Relaxed surfaces of Sr4CN4 (Pnma)

Miller indices refer to the conventional cell with roughly a = 12.3 Å, b = 3.8 Å, c = 14.4 Å. A slab's termination, or an adsorbate's site, needn't be the most stable one. Unless it was free, the lattice is the bulk crystal's, which may come from another functional.

A (001) slab (4 C, 16 N and 16 Sr atoms), relaxed in r2SCAN+rVV10:
36
Lattice="3.803 0 0 0 12.2694 0 0 0 29.2626" pbc="T T F"
Sr 0.951 2.211 7.659
Sr 2.852 11.121 8.372
N 2.852 3.347 8.747
N 0.951 0.144 9.174
Sr 0.951 4.924 9.582
N 2.852 6.793 9.85
C 2.852 8.022 9.876
N 2.852 9.244 10.061
Sr 2.852 1.59 10.599
Sr 0.951 10.645 11.486
N 0.951 3.164 11.95
C 0.951 4.273 12.487
Sr 2.852 7.378 12.481
N 2.852 12.088 12.735
N 0.951 5.387 13.032
N 0.951 8.795 13.474
Sr 0.951 1.098 13.71
Sr 2.852 10.258 14.454
Sr 2.852 4.124 14.808
Sr 0.951 7.233 15.553
N 0.951 2.66 15.789
N 0.951 11.522 16.231
N 2.852 5.953 16.527
Sr 2.852 1.243 16.781
C 0.951 10.408 16.776
N 0.951 9.299 17.312
Sr 0.951 4.51 17.776
Sr 2.852 7.724 18.664
N 2.852 3.109 19.201
N 2.852 0.659 19.413
C 2.852 1.888 19.387
Sr 0.951 11.059 19.681
N 0.951 6.278 20.088
N 2.852 9.482 20.516
Sr 2.852 4.986 20.89
Sr 0.951 8.346 21.603
